Relaxed crystal structures

Rb2Co2O5 (C2), relaxed in r2SCAN+U:
{"group": "C2", "cell": {"a": 10.087, "b": 5.822, "c": 6.221, "beta": 122.54}, "sites": [["Rb", "2a", 0, 0.985, 0], ["Rb", "2b", 0, 0.4676, 0.5], ["Co", "4c", 0.7097, -0.0097, 0.1295], ["O", "4c", 0.8163, 0.0201, 0.4511], ["O", "2a", 0, 0.4823, 0], ["O", "4c", 0.7427, 0.2322, 0.9783]]}

CsCoO2 (Cc), relaxed in r2SCAN+U:
{"group": "Cc", "cell": {"a": 8.113, "b": 8.528, "c": 5.769, "beta": 133.64}, "sites": [["Cs", "4a", 0.48, 0.8728, 0.95], ["Co", "4a", 0.9866, 0.8787, 0.9589], ["O", "4a", 0.9274, 0.9648, 0.6011], ["O", "4a", 0.256, 0.7805, 0.2415]]}

CsCoO2 (I-42d), relaxed in HSE06:
{"group": "I-42d", "cell": {"a": 6.004, "c": 7.975}, "sites": [["Cs", "4a", 0, 0, 0], ["Co", "4b", 0, 0, 0.5], ["O", "8d", 0.4343, 0.25, 0.125]]}
